Relaxed structures from a DFT study of S substituting for Al at the Σ5 (210)[001] symmetric tilt grain boundary in CsCl-type RuAl

They can include metastable forms and reference structures, such as a clean host or a free molecule. Learned potentials proposed many of the starting structures, and made any amorphous part.

A periodic cell (Al101Ru102S), relaxed in r2SCAN with the first 36 atoms held:
204
Lattice="8.9491 0 0 0 13.3405 0 0 0 23.1187" pbc="T T T"
Al 1.492 8.792 0.239
Al 4.475 8.792 0.239
Al 7.458 8.792 0.239
Ru 0 10.866 0.193
Ru 2.983 10.866 0.193
Ru 5.966 10.866 0.193
Al 1.492 2.019 0.323
Al 4.475 2.019 0.323
Al 7.458 2.019 0.323
Ru 0 4.009 0.529
Ru 2.983 4.009 0.529
Ru 5.966 4.009 0.529
Al 1.492 5.805 1.626
Al 4.475 5.805 1.626
Al 7.458 5.805 1.626
Al 1.492 12.457 1.63
Al 4.475 12.457 1.63
Al 7.458 12.457 1.63
Ru 0 7.885 1.984
Ru 2.983 7.885 1.984
Ru 5.966 7.885 1.984
Al 1.492 3.628 21.249
Al 4.475 3.628 21.249
Al 7.458 3.628 21.249
Ru 0 8.159 21.508
Ru 2.983 8.159 21.508
Ru 5.966 8.159 21.508
Ru 0 1.497 21.608
Ru 2.983 1.497 21.608
Ru 5.966 1.497 21.608
Al 1.492 12.789 22.153
Al 4.475 12.789 22.153
Al 7.458 12.789 22.153
Ru 1.492 6.187 22.344
Ru 4.475 6.187 22.344
Ru 7.458 6.187 22.344
Ru 0 1.166 2.053
Ru 2.984 1.166 2.053
Ru 5.966 1.167 2.055
Al 1.492 3.218 2.714
Al 4.475 3.218 2.715
Al 7.458 3.218 2.715
Al 1.492 9.86 2.741
Al 4.475 9.859 2.742
Al 7.458 9.859 2.741
Ru 0.001 5.166 3.464
Ru 2.983 5.166 3.464
Ru 5.966 5.167 3.465
Ru 0 11.796 3.463
Ru 2.983 11.797 3.463
Ru 5.966 11.797 3.463
Al 1.492 0.491 4.095
Al 4.473 0.487 4.103
Al 7.46 0.487 4.103
Al 1.492 7.203 4.059
Al 4.473 7.203 4.059
Al 7.459 7.203 4.059
Ru 0 2.487 4.706
Ru 2.983 2.487 4.705
Ru 5.966 2.486 4.707
Ru 0.001 9.171 4.73
Ru 2.983 9.171 4.73
Ru 5.966 9.168 4.726
Al 1.492 4.457 5.449
Al 4.476 4.459 5.448
Al 7.456 4.459 5.448
Al 1.492 11.111 5.525
Al 4.477 11.113 5.522
Al 7.455 11.113 5.521
Ru 0 6.505 6.05
Ru 2.982 6.505 6.05
Ru 5.966 6.509 6.051
Ru 0.01 13.129 6.089
Ru 2.973 13.129 6.089
Ru 5.966 13.13 6.088
Al 1.492 1.819 6.702
Al 4.474 1.813 6.7
Al 7.459 1.813 6.7
Al 1.491 8.499 6.709
Al 4.471 8.495 6.709
Al 7.461 8.494 6.709
Ru 2.988 3.791 7.434
Ru 5.966 3.792 7.436
Ru 8.944 3.791 7.434
Ru 2.987 10.417 7.561
Ru 5.966 10.391 7.556
Ru 8.945 10.417 7.561
Al 1.491 5.808 7.959
Al 4.48 5.819 7.962
Al 7.452 5.82 7.962
Al 4.441 12.477 8.04
Al 7.492 12.477 8.04
Al 1.492 12.461 8.092
Ru 5.966 1.15 8.727
Ru -0.001 1.154 8.73
Ru 2.983 1.154 8.73
Ru 2.984 7.765 8.8
Ru 5.965 7.8 8.818
Ru 8.947 7.765 8.8
Al 1.491 3.093 9.436
Al 4.482 3.077 9.454
Al 7.45 3.077 9.454
Al 1.491 9.682 9.573
Al 4.435 9.708 9.686
Al 7.497 9.707 9.686
Ru 2.986 5.171 9.945
Ru 5.966 5.191 9.945
Ru 8.947 5.172 9.946
Ru 5.966 11.828 9.977
Ru 0.059 11.828 10.229
Ru 2.924 11.828 10.228
Al 4.472 0.544 10.59
Al 7.46 0.544 10.591
Al 1.492 0.631 10.591
Ru 1.491 7.124 10.787
Ru 4.449 7.142 10.794
Ru 7.481 7.142 10.794
Ru 2.989 2.483 11.746
Ru 5.965 2.459 11.747
Ru 8.942 2.483 11.747
Al 1.492 4.541 11.795
Al 4.485 4.549 11.797
Al 7.448 4.549 11.797
S 1.491 11.216 11.908
Al 4.613 11.331 11.886
Al 7.318 11.331 11.886
Ru 5.965 9.292 12.089
Ru 0.027 9.456 12.107
Ru 2.955 9.456 12.107
Al 1.491 0.944 13.185
Al 4.471 0.873 13.184
Al 7.459 0.873 13.184
Al 4.45 7.539 13.187
Al 7.482 7.539 13.187
Al 1.492 7.561 13.17
Ru 0.002 5.459 13.535
Ru 2.981 5.459 13.535
Ru 5.966 5.463 13.545
Ru 0.051 12.137 13.456
Ru 2.931 12.137 13.456
Ru 5.965 12.173 13.689
Al 1.492 3.488 14.307
Al 4.477 3.479 14.295
Al 7.455 3.478 14.295
Al 4.459 10.12 14.29
Al 7.473 10.121 14.29
Al 1.491 10.108 14.371
Ru 2.984 1.529 15.011
Ru 5.965 1.532 15.016
Ru 8.947 1.528 15.011
Ru 0.003 8.169 15.026
Ru 2.98 8.169 15.026
Ru 5.966 8.177 15.016
Al 1.492 6.132 15.614
Al 4.476 6.137 15.618
Al 7.457 6.137 15.618
Al 1.491 12.836 15.623
Al 4.455 12.849 15.666
Al 7.476 12.849 15.666
Ru 2.986 4.165 16.279
Ru 5.966 4.168 16.28
Ru 8.946 4.165 16.279
Ru 5.966 10.849 16.274
Ru 2.987 10.865 16.266
Ru 8.944 10.865 16.267
Al 1.492 8.882 17.016
Al 4.476 8.879 17.009
Al 7.457 8.879 17.009
Al 1.492 2.231 17.077
Al 4.475 2.227 17.079
Al 7.457 2.227 17.078
Ru 0.007 0.206 17.634
Ru 2.976 0.206 17.633
Ru 5.966 0.207 17.638
Ru 0.001 6.832 17.611
Ru 2.982 6.833 17.611
Ru 5.966 6.835 17.61
Al 1.492 4.843 18.257
Al 4.475 4.845 18.259
Al 7.458 4.845 18.259
Al 1.492 11.523 18.263
Al 4.476 11.524 18.266
Al 7.456 11.524 18.266
Ru -0.001 9.544 18.997
Ru 2.984 9.544 18.997
Ru 5.966 9.542 19.001
Ru 0.001 2.942 19.111
Ru 2.983 2.942 19.111
Ru 5.967 2.941 19.111
Al 1.492 7.519 19.525
Al 4.474 7.517 19.525
Al 7.459 7.517 19.525
Al 1.492 0.86 19.598
Al 4.472 0.858 19.594
Al 7.46 0.858 19.594
Ru 0.001 12.174 20.287
Ru 2.983 12.174 20.287
Ru 5.966 12.174 20.287
Ru 0.001 5.552 20.364
Ru 2.983 5.552 20.363
Ru 5.966 5.552 20.363
Al 1.492 10.256 21.019
Al 4.474 10.257 21.02
Al 7.459 10.257 21.02

A periodic cell (Al101Ru102S), relaxed in r2SCAN with the first 36 atoms held:
204
Lattice="8.9491 0 0 0 13.3405 0 0 0 23.1187" pbc="T T T"
Al 1.492 8.792 0.239
Al 4.475 8.792 0.239
Al 7.458 8.792 0.239
Ru 0 10.866 0.193
Ru 2.983 10.866 0.193
Ru 5.966 10.866 0.193
Al 1.492 2.019 0.323
Al 4.475 2.019 0.323
Al 7.458 2.019 0.323
Ru 0 4.009 0.529
Ru 2.983 4.009 0.529
Ru 5.966 4.009 0.529
Al 1.492 5.805 1.626
Al 4.475 5.805 1.626
Al 7.458 5.805 1.626
Al 1.492 12.457 1.63
Al 4.475 12.457 1.63
Al 7.458 12.457 1.63
Ru 0 7.885 1.984
Ru 2.983 7.885 1.984
Ru 5.966 7.885 1.984
Al 1.492 3.628 21.249
Al 4.475 3.628 21.249
Al 7.458 3.628 21.249
Ru 0 8.159 21.508
Ru 2.983 8.159 21.508
Ru 5.966 8.159 21.508
Ru 0 1.497 21.608
Ru 2.983 1.497 21.608
Ru 5.966 1.497 21.608
Al 1.492 12.789 22.153
Al 4.475 12.789 22.153
Al 7.458 12.789 22.153
Ru 1.492 6.187 22.344
Ru 4.475 6.187 22.344
Ru 7.458 6.187 22.344
Ru 0 1.164 2.051
Ru 2.983 1.164 2.051
Ru 5.966 1.164 2.051
Al 1.492 3.216 2.715
Al 4.475 3.216 2.715
Al 7.458 3.216 2.715
Al 1.492 9.85 2.75
Al 4.476 9.848 2.755
Al 7.457 9.848 2.755
Ru 0 5.163 3.468
Ru 2.984 5.163 3.468
Ru 5.966 5.163 3.467
Ru 0 11.785 3.462
Ru 2.983 11.785 3.462
Ru 5.966 11.785 3.463
Al 1.492 0.484 4.091
Al 4.475 0.483 4.092
Al 7.458 0.483 4.092
Al 1.492 7.192 4.064
Al 4.476 7.191 4.069
Al 7.457 7.191 4.069
Ru -0.001 2.48 4.705
Ru 2.984 2.48 4.705
Ru 5.966 2.48 4.705
Ru 0.003 9.151 4.742
Ru 2.981 9.151 4.742
Ru 5.966 9.15 4.747
Al 1.491 4.448 5.452
Al 4.475 4.451 5.452
Al 7.457 4.451 5.452
Al 1.492 11.09 5.525
Al 4.475 11.088 5.524
Al 7.458 11.088 5.525
Ru 0.004 6.491 6.066
Ru 2.978 6.491 6.066
Ru 5.966 6.494 6.072
Ru 0 13.114 6.069
Ru 2.984 13.114 6.069
Ru 5.966 13.114 6.071
Al 1.492 1.799 6.694
Al 4.474 1.802 6.695
Al 7.458 1.802 6.695
Al 4.455 8.466 6.74
Al 7.477 8.466 6.741
Al 1.491 8.471 6.751
Ru 0.001 3.778 7.435
Ru 2.982 3.778 7.435
Ru 5.966 3.781 7.438
Ru 2.986 10.381 7.556
Ru 5.966 10.363 7.564
Ru 8.947 10.38 7.556
Al 1.491 5.808 7.989
Al 4.462 5.808 7.983
Al 7.471 5.808 7.984
Al 1.492 12.453 8.028
Al 4.476 12.456 8.03
Al 7.457 12.456 8.029
Ru 2.985 1.128 8.709
Ru 5.966 1.138 8.71
Ru 8.948 1.128 8.709
Ru 5.965 7.765 8.831
Ru 0.019 7.749 8.901
Ru 2.963 7.749 8.899
Al 1.491 3.04 9.434
Al 4.464 3.044 9.449
Al 7.469 3.045 9.449
Al 1.492 9.686 9.684
Al 4.471 9.676 9.713
Al 7.461 9.676 9.713
Ru 5.966 5.123 9.944
Ru 0.005 5.141 9.964
Ru 2.979 5.14 9.962
Ru 0 11.809 10.044
Ru 2.983 11.809 10.045
Ru 5.966 11.809 10.038
Al 1.492 0.509 10.579
Al 4.481 0.513 10.581
Al 7.452 0.513 10.582
Ru 4.512 7.061 10.814
Ru 7.416 7.062 10.814
Ru 1.495 7.053 11.012
Ru 2.987 2.392 11.687
Ru 5.966 2.447 11.71
Ru 8.945 2.393 11.687
Al 1.492 4.426 11.788
Al 4.456 4.495 11.808
Al 7.476 4.496 11.808
Al 1.491 11.332 11.885
Al 4.47 11.338 11.885
Al 7.463 11.338 11.885
Ru 0.033 9.323 12.106
Ru 2.95 9.324 12.107
Ru 5.966 9.385 12.082
Al 1.491 0.903 13.184
Al 4.488 0.905 13.188
Al 7.443 0.905 13.188
Al 4.571 7.561 13.16
Al 7.362 7.561 13.16
S 1.493 7.682 13.168
Ru 5.966 5.449 13.529
Ru 0.044 5.559 13.483
Ru 2.939 5.56 13.483
Ru 2.986 12.201 13.605
Ru 5.966 12.188 13.61
Ru 8.946 12.201 13.605
Al 1.492 3.518 14.322
Al 4.452 3.511 14.314
Al 7.481 3.511 14.314
Al 4.475 10.142 14.28
Al 7.457 10.142 14.28
Al 1.492 10.251 14.331
Ru 0.066 8.161 14.88
Ru 2.918 8.161 14.881
Ru 0.001 1.557 15.019
Ru 2.982 1.557 15.02
Ru 5.966 1.569 15.027
Ru 5.966 8.192 15.037
Al 4.463 6.16 15.599
Al 7.47 6.16 15.599
Al 1.492 6.12 15.668
Al 1.492 12.862 15.661
Al 4.478 12.864 15.656
Al 7.454 12.864 15.656
Ru 2.987 4.192 16.277
Ru 5.967 4.195 16.278
Ru 8.946 4.192 16.277
Ru 2.993 10.856 16.271
Ru 5.966 10.862 16.267
Ru 8.94 10.856 16.271
Al 1.492 8.889 16.977
Al 4.466 8.894 17.003
Al 7.468 8.894 17.003
Al 1.492 2.242 17.077
Al 4.476 2.244 17.081
Al 7.456 2.243 17.081
Ru 2.984 0.216 17.638
Ru 5.966 0.22 17.64
Ru 8.948 0.216 17.638
Ru 2.988 6.866 17.589
Ru 5.967 6.85 17.599
Ru 8.945 6.865 17.589
Al 1.492 4.866 18.261
Al 4.475 4.864 18.259
Al 7.459 4.864 18.259
Al 1.492 11.531 18.257
Al 4.478 11.532 18.263
Al 7.455 11.532 18.262
Ru 0.005 9.551 18.991
Ru 2.979 9.551 18.991
Ru 5.967 9.552 18.996
Ru 0.001 2.954 19.105
Ru 2.983 2.954 19.105
Ru 5.967 2.955 19.112
Al 1.492 7.527 19.517
Al 4.476 7.528 19.521
Al 7.457 7.528 19.521
Al 1.492 0.87 19.595
Al 4.474 0.87 19.596
Al 7.459 0.87 19.596
Ru 0.001 12.179 20.285
Ru 2.983 12.179 20.285
Ru 5.967 12.179 20.285
Ru 0 5.562 20.357
Ru 2.984 5.562 20.357
Ru 5.966 5.558 20.362
Al 1.492 10.258 21.02
Al 4.473 10.257 21.017
Al 7.46 10.257 21.017

A periodic cell (Al101Ru102S), relaxed in r2SCAN with the first 36 atoms held:
204
Lattice="8.9491 0 0 0 13.3405 0 0 0 23.1187" pbc="T T T"
Al 1.492 8.792 0.239
Al 4.475 8.792 0.239
Al 7.458 8.792 0.239
Ru 0 10.866 0.193
Ru 2.983 10.866 0.193
Ru 5.966 10.866 0.193
Al 1.492 2.019 0.323
Al 4.475 2.019 0.323
Al 7.458 2.019 0.323
Ru 0 4.009 0.529
Ru 2.983 4.009 0.529
Ru 5.966 4.009 0.529
Al 1.492 5.805 1.626
Al 4.475 5.805 1.626
Al 7.458 5.805 1.626
Al 1.492 12.457 1.63
Al 4.475 12.457 1.63
Al 7.458 12.457 1.63
Ru 0 7.885 1.984
Ru 2.983 7.885 1.984
Ru 5.966 7.885 1.984
Al 1.492 3.628 21.249
Al 4.475 3.628 21.249
Al 7.458 3.628 21.249
Ru 0 8.159 21.508
Ru 2.983 8.159 21.508
Ru 5.966 8.159 21.508
Ru 0 1.497 21.608
Ru 2.983 1.497 21.608
Ru 5.966 1.497 21.608
Al 1.492 12.789 22.153
Al 4.475 12.789 22.153
Al 7.458 12.789 22.153
Ru 1.492 6.187 22.344
Ru 4.475 6.187 22.344
Ru 7.458 6.187 22.344
Ru 0.001 1.17 2.056
Ru 2.983 1.17 2.055
Ru 5.966 1.169 2.054
Al 1.492 3.22 2.719
Al 4.473 3.22 2.717
Al 7.459 3.22 2.717
Al 1.492 9.863 2.732
Al 4.475 9.862 2.734
Al 7.458 9.862 2.734
Ru 0.001 5.17 3.465
Ru 2.983 5.17 3.465
Ru 5.966 5.169 3.464
Ru 0.001 11.8 3.461
Ru 2.983 11.799 3.461
Ru 5.966 11.799 3.461
Al 1.492 0.496 4.099
Al 4.473 0.494 4.097
Al 7.46 0.494 4.097
Al 1.492 7.2 4.06
Al 4.474 7.197 4.067
Al 7.458 7.197 4.067
Ru 2.985 2.494 4.715
Ru 5.966 2.491 4.707
Ru 8.948 2.494 4.714
Ru 0.002 9.17 4.717
Ru 2.982 9.17 4.716
Ru 5.966 9.17 4.716
Al 4.476 4.466 5.445
Al 7.456 4.465 5.445
Al 1.492 4.46 5.452
Al 1.492 11.112 5.517
Al 4.474 11.111 5.515
Al 7.459 11.111 5.515
Ru 0.01 6.501 6.064
Ru 2.973 6.501 6.065
Ru 5.966 6.502 6.065
Ru 0.001 13.133 6.081
Ru 2.983 13.133 6.081
Ru 5.967 13.132 6.075
Al 1.492 1.822 6.696
Al 4.479 1.817 6.7
Al 7.453 1.817 6.7
Al 1.492 8.495 6.695
Al 4.471 8.492 6.686
Al 7.46 8.492 6.686
Ru 2.993 3.807 7.444
Ru 5.966 3.802 7.438
Ru 8.939 3.807 7.443
Ru 2.985 10.393 7.543
Ru 5.966 10.392 7.541
Ru 8.947 10.393 7.544
Al 1.492 5.795 8.018
Al 4.448 5.813 7.979
Al 7.484 5.813 7.979
Al 1.492 12.472 8.039
Al 4.475 12.474 8.033
Al 7.457 12.474 8.034
Ru -0.001 1.162 8.724
Ru 2.984 1.162 8.724
Ru 5.966 1.164 8.725
Ru 2.986 7.769 8.782
Ru 5.966 7.786 8.781
Ru 8.946 7.769 8.781
Al 1.492 3.073 9.348
Al 4.469 3.089 9.441
Al 7.464 3.089 9.441
Al 1.492 9.719 9.653
Al 4.469 9.713 9.661
Al 7.464 9.713 9.661
Ru 5.967 5.195 9.918
Ru 5.966 11.826 10.039
Ru 0.066 5.145 10.122
Ru 2.919 5.145 10.122
Ru 0.001 11.834 10.054
Ru 2.982 11.834 10.054
Al 1.492 0.549 10.586
Al 4.467 0.523 10.577
Al 7.466 0.523 10.577
Ru 4.488 7.182 10.772
Ru 7.444 7.183 10.771
Ru 1.491 7.281 10.77
Ru 5.966 2.367 11.693
Ru 0.021 2.566 11.756
Ru 2.961 2.567 11.756
S 1.492 4.399 11.807
Al 4.612 4.526 11.807
Al 7.32 4.527 11.807
Al 1.492 11.312 11.882
Al 4.482 11.309 11.88
Al 7.45 11.309 11.88
Ru 2.987 9.32 12.093
Ru 5.966 9.3 12.072
Ru 8.944 9.32 12.093
Al 1.491 0.87 13.19
Al 4.462 0.87 13.184
Al 7.469 0.87 13.184
Al 1.491 7.55 13.19
Al 4.463 7.511 13.181
Al 7.469 7.511 13.181
Ru 0.057 5.365 13.389
Ru 2.926 5.365 13.388
Ru 5.966 5.466 13.604
Ru 2.984 12.159 13.604
Ru 5.966 12.167 13.608
Ru 8.948 12.159 13.604
Al 4.466 3.477 14.335
Al 7.466 3.477 14.335
Al 1.491 10.115 14.279
Al 4.476 10.111 14.275
Al 7.456 10.111 14.275
Al 1.492 3.458 14.415
Ru 2.984 1.53 15.017
Ru 5.966 1.534 15.015
Ru 8.947 1.53 15.017
Ru -0.001 8.147 15.014
Ru 2.983 8.147 15.014
Ru 5.966 8.163 15.015
Al 1.492 6.125 15.6
Al 4.466 6.141 15.635
Al 7.467 6.141 15.635
Al 1.491 12.83 15.653
Al 4.474 12.832 15.653
Al 7.457 12.832 15.653
Ru 2.987 4.181 16.291
Ru 5.966 4.173 16.291
Ru 8.945 4.181 16.292
Ru 2.984 10.834 16.264
Ru 5.966 10.84 16.265
Ru 8.948 10.834 16.265
Al 1.492 8.871 17.007
Al 4.475 8.87 17.008
Al 7.457 8.87 17.008
Al 1.491 2.224 17.083
Al 4.477 2.225 17.079
Al 7.455 2.225 17.079
Ru -0.001 0.2 17.634
Ru 2.983 0.201 17.634
Ru 5.966 0.201 17.635
Ru 0.005 6.828 17.612
Ru 2.979 6.828 17.612
Ru 5.966 6.833 17.619
Al 1.492 4.843 18.275
Al 4.479 4.844 18.275
Al 7.454 4.844 18.275
Al 1.492 11.518 18.256
Al 4.474 11.518 18.257
Al 7.458 11.518 18.257
Ru 0.001 9.542 18.997
Ru 2.983 9.542 18.997
Ru 5.966 9.542 18.998
Ru -0.001 2.937 19.108
Ru 2.985 2.937 19.108
Ru 5.966 2.934 19.114
Al 1.492 7.518 19.528
Al 4.472 7.518 19.526
Al 7.461 7.518 19.526
Al 1.492 0.856 19.594
Al 4.473 0.855 19.595
Al 7.459 0.855 19.595
Ru 0.001 12.171 20.284
Ru 2.983 12.171 20.285
Ru 5.967 12.171 20.284
Ru 0 5.552 20.367
Ru 2.983 5.552 20.367
Ru 5.966 5.553 20.366
Al 1.492 10.255 21.021
Al 4.475 10.255 21.02
Al 7.458 10.255 21.02

A periodic cell (Al101Ru102S), relaxed in r2SCAN with the first 36 atoms held:
204
Lattice="8.9491 0 0 0 13.3405 0 0 0 23.1187" pbc="T T T"
Al 1.492 8.792 0.239
Al 4.475 8.792 0.239
Al 7.458 8.792 0.239
Ru 0 10.866 0.193
Ru 2.983 10.866 0.193
Ru 5.966 10.866 0.193
Al 1.492 2.019 0.323
Al 4.475 2.019 0.323
Al 7.458 2.019 0.323
Ru 0 4.009 0.529
Ru 2.983 4.009 0.529
Ru 5.966 4.009 0.529
Al 1.492 5.805 1.626
Al 4.475 5.805 1.626
Al 7.458 5.805 1.626
Al 1.492 12.457 1.63
Al 4.475 12.457 1.63
Al 7.458 12.457 1.63
Ru 0 7.885 1.984
Ru 2.983 7.885 1.984
Ru 5.966 7.885 1.984
Al 1.492 3.628 21.249
Al 4.475 3.628 21.249
Al 7.458 3.628 21.249
Ru 0 8.159 21.508
Ru 2.983 8.159 21.508
Ru 5.966 8.159 21.508
Ru 0 1.497 21.608
Ru 2.983 1.497 21.608
Ru 5.966 1.497 21.608
Al 1.492 12.789 22.153
Al 4.475 12.789 22.153
Al 7.458 12.789 22.153
Ru 1.492 6.187 22.344
Ru 4.475 6.187 22.344
Ru 7.458 6.187 22.344
Ru 0 1.164 2.051
Ru 2.983 1.164 2.051
Ru 5.966 1.163 2.051
Al 1.492 3.214 2.715
Al 4.475 3.214 2.715
Al 7.457 3.214 2.715
Al 1.492 9.853 2.744
Al 4.475 9.853 2.743
Al 7.458 9.854 2.743
Ru 0 5.16 3.464
Ru 2.983 5.16 3.464
Ru 5.966 5.16 3.465
Ru 0.001 11.789 3.462
Ru 2.983 11.789 3.462
Ru 5.966 11.788 3.46
Al 1.492 0.484 4.093
Al 4.475 0.484 4.093
Al 7.458 0.484 4.093
Al 1.492 7.191 4.064
Al 4.475 7.19 4.063
Al 7.458 7.19 4.063
Ru 0 2.478 4.706
Ru 2.984 2.478 4.706
Ru 5.966 2.479 4.707
Ru 0 9.155 4.728
Ru 2.984 9.155 4.729
Ru 5.966 9.154 4.728
Al 1.492 4.447 5.448
Al 4.473 4.447 5.449
Al 7.459 4.447 5.449
Al 1.492 11.091 5.521
Al 4.476 11.092 5.519
Al 7.457 11.092 5.519
Ru -0.001 6.488 6.06
Ru 2.983 6.488 6.06
Ru 5.966 6.486 6.06
Ru 0.001 13.115 6.073
Ru 2.983 13.115 6.073
Ru 5.967 13.115 6.071
Al 1.492 1.799 6.696
Al 4.474 1.797 6.699
Al 7.459 1.797 6.699
Al 1.491 8.472 6.712
Al 4.477 8.47 6.712
Al 7.455 8.47 6.712
Ru 0.001 3.773 7.436
Ru 2.982 3.773 7.436
Ru 5.966 3.777 7.433
Ru 2.988 10.371 7.549
Ru 8.944 10.371 7.549
Ru 5.966 10.374 7.554
Al 1.491 5.793 7.975
Al 4.475 5.792 7.98
Al 7.457 5.792 7.98
Al 1.492 12.448 8.027
Al 4.475 12.46 8.028
Al 7.458 12.46 8.028
Ru 0.009 1.135 8.724
Ru 2.975 1.135 8.723
Ru 5.966 1.137 8.718
Ru 2.985 7.75 8.819
Ru 8.946 7.749 8.819
Ru 5.966 7.754 8.824
Al 1.492 3.049 9.449
Al 4.474 3.054 9.438
Al 7.459 3.054 9.438
Al 1.492 9.673 9.661
Al 4.479 9.672 9.698
Al 7.454 9.672 9.698
Ru 0.008 5.14 9.966
Ru 2.977 5.14 9.965
Ru 5.966 5.147 9.97
Ru 2.988 11.806 10.041
Ru 5.966 11.804 10.035
Ru 8.945 11.806 10.041
Al 1.492 0.464 10.591
Al 4.47 0.504 10.575
Al 7.463 0.504 10.575
Ru 1.491 7.116 10.806
Ru 4.47 7.108 10.807
Ru 7.462 7.107 10.806
Ru 5.965 2.44 11.643
Ru 0.035 2.348 11.784
Ru 2.947 2.346 11.783
Al 1.492 4.495 11.822
Al 4.451 4.483 11.812
Al 7.481 4.483 11.812
Al 1.491 11.249 11.841
Al 4.477 11.322 11.885
Al 7.456 11.322 11.884
Ru 2.989 9.328 12.096
Ru 5.966 9.347 12.102
Ru 8.942 9.328 12.096
S 1.491 0.928 13.215
Al 4.598 0.899 13.162
Al 7.333 0.9 13.162
Al 4.487 7.549 13.194
Al 7.445 7.548 13.194
Al 1.491 7.552 13.193
Ru 2.986 5.479 13.543
Ru 5.966 5.453 13.524
Ru 8.946 5.479 13.542
Ru 0.043 12.308 13.529
Ru 2.939 12.307 13.53
Ru 5.966 12.156 13.63
Al 4.456 10.136 14.274
Al 7.476 10.136 14.274
Al 1.491 10.162 14.273
Al 4.47 3.511 14.352
Al 7.463 3.511 14.352
Al 1.492 3.601 14.397
Ru 0.05 1.54 14.879
Ru 2.932 1.54 14.879
Ru 0.001 8.194 15.026
Ru 2.982 8.194 15.026
Ru 5.966 8.194 15.034
Ru 5.966 1.558 15.057
Al 1.492 6.16 15.63
Al 4.479 6.153 15.619
Al 7.454 6.153 15.619
Al 4.458 12.864 15.647
Al 7.474 12.864 15.647
Al 1.491 12.825 15.716
Ru 2.991 4.179 16.31
Ru 5.966 4.184 16.303
Ru 8.941 4.18 16.31
Ru 2.988 10.871 16.25
Ru 5.966 10.867 16.265
Ru 8.944 10.871 16.25
Al 1.492 8.894 17.007
Al 4.475 8.893 17.013
Al 7.458 8.893 17.013
Al 1.492 2.231 17.051
Al 4.467 2.24 17.088
Al 7.466 2.24 17.089
Ru 2.986 0.227 17.625
Ru 5.966 0.214 17.633
Ru 8.946 0.227 17.625
Ru 2.985 6.845 17.612
Ru 5.966 6.847 17.614
Ru 8.947 6.845 17.613
Al 1.492 4.858 18.275
Al 4.478 4.858 18.28
Al 7.455 4.858 18.28
Al 1.492 11.533 18.258
Al 4.474 11.533 18.259
Al 7.458 11.533 18.259
Ru 0.002 9.555 18.994
Ru 2.982 9.555 18.994
Ru 5.966 9.554 19.002
Ru 0.005 2.946 19.109
Ru 2.98 2.946 19.109
Ru 5.967 2.946 19.118
Al 1.492 7.527 19.524
Al 4.473 7.528 19.526
Al 7.459 7.528 19.526
Al 1.492 0.866 19.592
Al 4.476 0.864 19.596
Al 7.457 0.864 19.596
Ru 0.001 12.182 20.281
Ru 2.983 12.182 20.281
Ru 5.967 12.178 20.285
Ru 0.001 5.558 20.367
Ru 2.983 5.558 20.367
Ru 5.967 5.558 20.367
Al 1.492 10.26 21.017
Al 4.472 10.26 21.02
Al 7.461 10.26 21.02
